Relaxed structures: Fm-3m CaF2(111) on I4/mmm BaO2(110)

7 cells of CaF2(111) on 5 of BaO2(110), with [1-21] along [001]; the film is strained by +2.5% and −0.2% in the plane and −1.0% along its normal. The learned potential PET-MAD placed the film on the substrate, for up to three pairs of terminations. DFT then relaxed up to 6 Å on each side of the interface, with the rest of the substrate held and the rest of the film rigid, and the same atoms of each slab alone.

The interface (35 Ba, 42 Ca, 84 F and 70 O atoms), relaxed in r2SCAN+rVV10:
231
Lattice="-5.3543 4.2127 0 -10.9636 -8.4255 0 0 0 50.4" pbc="T T F"
O -13.055 -6.778 7.258
O -9.886 -5.864 7.261
Ba -11.983 -4.216 7.251
Ba -7.648 -4.216 7.251
O -14.075 -2.565 7.258
O -9.741 -2.565 7.258
O -5.406 -2.565 7.258
O -10.906 -1.651 7.261
O -6.571 -1.651 7.261
O -2.237 -1.651 7.261
Ba -8.668 -0.003 7.251
Ba -4.334 -0.004 7.251
O -6.426 1.648 7.258
O -3.257 2.562 7.261
Ba -5.354 4.209 7.251
Ba -9.307 -6.323 9.896
O -11.399 -4.671 9.862
O -7.065 -4.671 9.862
O -12.567 -3.755 9.868
O -8.232 -3.755 9.868
Ba -10.327 -2.11 9.896
Ba -5.992 -2.11 9.896
O -8.085 -0.458 9.862
O -3.75 -0.458 9.862
O -9.252 0.458 9.868
O -4.918 0.458 9.868
O -0.583 0.458 9.868
Ba -7.012 2.102 9.896
Ba -2.678 2.102 9.896
O -4.77 3.755 9.862
O -9.892 -5.859 12.579
Ba -11.983 -4.213 12.579
Ba -7.649 -4.213 12.579
O -14.075 -2.567 12.579
O -9.741 -2.567 12.579
O -5.406 -2.567 12.579
O -10.912 -1.646 12.579
O -6.577 -1.646 12.579
O -2.243 -1.646 12.579
Ba -8.669 0 12.579
Ba -4.334 0 12.579
Ba 0 0 12.579
O -6.426 1.646 12.579
O -2.092 1.646 12.579
O -3.263 2.567 12.579
Ba -9.306 -6.319 15.259
O -11.398 -4.673 15.259
O -7.064 -4.673 15.259
O -12.569 -3.752 15.259
O -8.235 -3.752 15.259
Ba -10.326 -2.106 15.259
Ba -5.992 -2.106 15.259
O -8.083 -0.461 15.259
O -3.749 -0.461 15.259
O -9.254 0.461 15.259
O -4.92 0.461 15.259
O -0.586 0.461 15.259
Ba -7.011 2.106 15.259
Ba -2.677 2.106 15.259
O -4.769 3.752 15.259
O -9.892 -5.859 17.94
Ba -11.983 -4.213 17.94
Ba -7.649 -4.213 17.94
O -14.075 -2.567 17.94
O -9.741 -2.567 17.94
O -5.406 -2.567 17.94
O -10.912 -1.646 17.94
O -6.577 -1.646 17.94
O -2.243 -1.646 17.94
Ba -8.669 0 17.94
Ba -4.334 0 17.94
Ba 0 0 17.94
O -6.426 1.646 17.94
O -2.092 1.646 17.94
O -3.263 2.567 17.94
Ba -9.313 -6.337 20.645
O -11.386 -4.645 20.628
O -7.053 -4.65 20.616
O -12.55 -3.734 20.62
O -8.215 -3.736 20.631
Ba -10.331 -2.116 20.594
Ba -5.984 -2.1 20.595
O -8.105 -0.478 20.618
O -3.775 -0.48 20.63
O -9.266 0.437 20.633
O -4.934 0.438 20.622
Ba -6.996 2.117 20.646
Ba -2.678 2.106 20.638
O -0.587 0.462 20.652
O -4.779 3.761 20.666
O -9.88 -5.826 23.19
O -2.276 -1.667 23.188
O -3.284 2.583 23.184
Ba -12.019 -4.196 23.29
Ba -7.623 -4.227 23.259
O -14.059 -2.501 23.348
O -10.793 -1.737 23.27
O -6.46 -1.742 23.271
Ba -8.65 -0.025 23.262
Ba -4.361 0.032 23.295
O -6.487 1.616 23.339
O -2.123 1.671 23.292
Ba -0.06 0.047 23.361
O -5.472 -2.668 23.9
O -9.667 -2.489 23.897
F -7.718 -3.849 25.84
F -11.702 -3.377 25.843
F -5.102 -0.493 25.844
F -9.056 -0.044 25.84
F -10.123 -6.962 25.961
F -6.608 3.015 25.972
F -2.879 2.235 26.139
Ca -5.569 -2.844 26.355
Ca -9.529 -2.367 26.353
Ca -8.008 -6.051 26.649
Ca -6.989 0.751 26.66
Ca -11.792 -5.466 26.83
Ca -3.094 0.076 26.837
Ca -4.616 3.606 26.911
F -7.289 -1.509 27.242
F -11.235 -1.014 27.238
F -9.747 -4.614 27.384
F -3.446 -2.11 27.391
F -13.564 -3.969 27.567
F -1.07 0.819 27.63
F -4.965 1.448 27.573
F -5.577 -2.96 28.849
F -9.422 -2.34 28.844
F -7.932 -5.93 28.959
F -7.09 0.65 28.965
F -11.782 -5.35 29.089
F -3.203 0.041 29.094
F -4.673 3.654 29.158
Ca -11.189 -0.931 29.649
Ca -9.69 -4.512 29.74
Ca -3.528 -2.189 29.744
Ca -7.361 -1.575 29.651
Ca -13.553 -3.927 29.832
Ca -5.004 1.429 29.836
Ca -1.114 0.853 29.865
F -9.975 -6.734 30.547
F -7.626 -3.737 30.498
F -11.468 -3.111 30.516
F -5.307 -0.79 30.517
F -9.15 -0.166 30.498
F -6.787 2.826 30.548
F -2.892 2.253 30.564
F -9.736 -4.543 32.101
F -13.597 -3.941 32.101
F -3.508 -2.136 32.101
F -7.369 -1.534 32.101
F -11.23 -0.932 32.101
F -1.14 0.874 32.101
F -5.001 1.475 32.101
Ca -10.024 -6.754 32.866
Ca -7.656 -3.745 32.866
Ca -11.517 -3.143 32.866
Ca -5.288 -0.736 32.866
Ca -9.149 -0.134 32.866
Ca -2.921 2.273 32.866
Ca -6.782 2.875 32.866
F -7.942 -5.957 33.63
F -11.803 -5.355 33.63
F -5.575 -2.947 33.63
F -9.436 -2.346 33.63
F -3.207 0.062 33.63
F -7.068 0.663 33.63
F -4.7 3.672 33.63
F -10.028 -6.75 35.202
F -7.66 -3.74 35.202
F -11.521 -3.139 35.202
F -5.292 -0.731 35.202
F -9.153 -0.13 35.202
F -2.925 2.278 35.202
F -6.786 2.88 35.202
Ca -7.947 -5.952 35.967
Ca -11.808 -5.35 35.967
Ca -5.58 -2.943 35.967
Ca -9.441 -2.341 35.967
Ca -3.212 0.066 35.967
Ca -7.073 0.668 35.967
Ca -4.706 3.677 35.967
F -9.727 -4.552 36.731
F -13.588 -3.95 36.731
F -3.499 -2.145 36.731
F -7.359 -1.543 36.731
F -11.22 -0.941 36.731
F -1.131 0.864 36.731
F -4.992 1.466 36.731
F -7.959 -5.942 38.304
F -11.82 -5.34 38.304
F -5.592 -2.932 38.304
F -9.453 -2.331 38.304
F -3.224 0.077 38.304
F -7.085 0.678 38.304
F -4.718 3.688 38.304
Ca -9.747 -4.539 39.073
Ca -13.608 -3.937 39.073
Ca -3.518 -2.132 39.073
Ca -7.379 -1.53 39.073
Ca -11.24 -0.928 39.073
Ca -1.151 0.877 39.073
Ca -5.012 1.479 39.073
F -10.031 -6.749 39.837
F -7.664 -3.74 39.837
F -11.525 -3.138 39.837
F -5.296 -0.731 39.837
F -9.157 -0.129 39.837
F -2.929 2.278 39.837
F -6.79 2.88 39.837
F -9.758 -4.519 41.385
F -13.619 -3.917 41.385
F -3.53 -2.112 41.385
F -7.391 -1.51 41.385
F -11.252 -0.908 41.385
F -1.162 0.897 41.385
F -5.023 1.499 41.385
Ca -10.048 -6.733 42.157
Ca -7.681 -3.724 42.157
Ca -11.541 -3.122 42.157
Ca -5.313 -0.714 42.157
Ca -9.174 -0.113 42.157
Ca -2.945 2.295 42.157
Ca -6.806 2.896 42.157
F -7.976 -5.923 42.947
F -11.837 -5.321 42.947
F -5.609 -2.914 42.947
F -9.47 -2.312 42.947
F -3.241 0.096 42.947
F -7.102 0.697 42.947
F -4.734 3.706 42.947

The strained slab of Fm-3m CaF2(111) alone (42 Ca and 84 F atoms), relaxed in r2SCAN+rVV10:
126
Lattice="-5.3543 4.2127 0 -10.9636 -8.4255 0 0 0 30.24" pbc="T T F"
F -9.665 -7.039 6.591
F -7.297 -4.03 6.591
F -11.158 -3.428 6.591
F -4.929 -1.021 6.591
F -8.79 -0.419 6.591
F -2.562 1.989 6.591
F -6.423 2.59 6.591
Ca -11.457 -5.632 7.378
Ca -5.229 -3.225 7.378
Ca -9.09 -2.623 7.378
Ca -12.951 -2.021 7.378
Ca -2.861 -0.216 7.378
Ca -6.722 0.386 7.378
Ca -4.355 3.395 7.378
F -9.377 -4.833 8.151
F -13.238 -4.231 8.151
F -7.009 -1.824 8.151
F -10.87 -1.222 8.151
F -0.781 0.584 8.151
F -4.641 1.185 8.151
F -8.502 1.787 8.151
F -11.478 -5.615 9.697
F -5.25 -3.207 9.697
F -9.11 -2.606 9.697
F -12.971 -2.004 9.697
F -2.882 -0.198 9.697
F -6.743 0.404 9.697
F -4.375 3.413 9.697
Ca -9.402 -4.815 10.464
Ca -13.262 -4.213 10.464
Ca -3.173 -2.408 10.464
Ca -7.034 -1.806 10.464
Ca -10.895 -1.204 10.464
Ca -0.806 0.601 10.464
Ca -4.667 1.203 10.464
F -9.691 -7.024 11.23
F -7.324 -4.015 11.23
F -11.185 -3.413 11.23
F -4.956 -1.006 11.23
F -8.817 -0.404 11.23
F -2.589 2.004 11.23
F -6.45 2.606 11.23
F -9.42 -4.802 12.803
F -13.281 -4.2 12.803
F -3.191 -2.394 12.803
F -7.052 -1.793 12.803
F -10.913 -1.191 12.803
F -0.824 0.615 12.803
F -4.685 1.217 12.803
Ca -9.707 -7.013 13.568
Ca -7.34 -4.004 13.568
Ca -11.2 -3.402 13.568
Ca -4.972 -0.995 13.568
Ca -8.833 -0.393 13.568
Ca -2.604 2.014 13.568
Ca -6.465 2.616 13.568
F -11.487 -5.614 14.332
F -5.258 -3.206 14.332
F -9.119 -2.604 14.332
F -12.98 -2.003 14.332
F -2.891 -0.197 14.332
F -6.752 0.405 14.332
F -4.384 3.414 14.332
F -9.711 -7.008 15.904
F -7.344 -3.999 15.904
F -11.205 -3.397 15.904
F -4.976 -0.99 15.904
F -8.837 -0.388 15.904
F -2.608 2.019 15.904
F -6.469 2.621 15.904
Ca -11.492 -5.609 16.669
Ca -5.263 -3.202 16.669
Ca -9.124 -2.6 16.669
Ca -12.985 -1.998 16.669
Ca -2.896 -0.192 16.669
Ca -6.757 0.409 16.669
Ca -4.389 3.418 16.669
F -9.411 -4.811 17.433
F -13.271 -4.209 17.433
F -3.182 -2.404 17.433
F -7.043 -1.802 17.433
F -10.904 -1.2 17.433
F -0.815 0.605 17.433
F -4.675 1.207 17.433
F -11.504 -5.599 19.006
F -5.275 -3.191 19.006
F -9.136 -2.59 19.006
F -12.997 -1.988 19.006
F -2.908 -0.182 19.006
F -6.769 0.42 19.006
F -4.401 3.429 19.006
Ca -9.43 -4.798 19.775
Ca -13.291 -4.196 19.775
Ca -3.202 -2.391 19.775
Ca -7.063 -1.789 19.775
Ca -10.924 -1.187 19.775
Ca -0.834 0.618 19.775
Ca -4.695 1.22 19.775
F -9.715 -7.008 20.539
F -7.347 -3.999 20.539
F -11.208 -3.397 20.539
F -4.98 -0.99 20.539
F -8.841 -0.388 20.539
F -2.612 2.02 20.539
F -6.473 2.621 20.539
F -9.442 -4.778 22.087
F -13.303 -4.176 22.087
F -3.213 -2.371 22.087
F -7.074 -1.769 22.087
F -10.935 -1.167 22.087
F -0.846 0.638 22.087
F -4.707 1.24 22.087
Ca -9.732 -6.992 22.86
Ca -7.364 -3.982 22.86
Ca -11.225 -3.381 22.86
Ca -4.996 -0.973 22.86
Ca -8.857 -0.371 22.86
Ca -2.629 2.036 22.86
Ca -6.49 2.638 22.86
F -11.521 -5.58 23.649
F -5.292 -3.172 23.649
F -9.153 -2.571 23.649
F -13.014 -1.969 23.649
F -2.925 -0.163 23.649
F -6.786 0.438 23.649
F -4.418 3.448 23.649
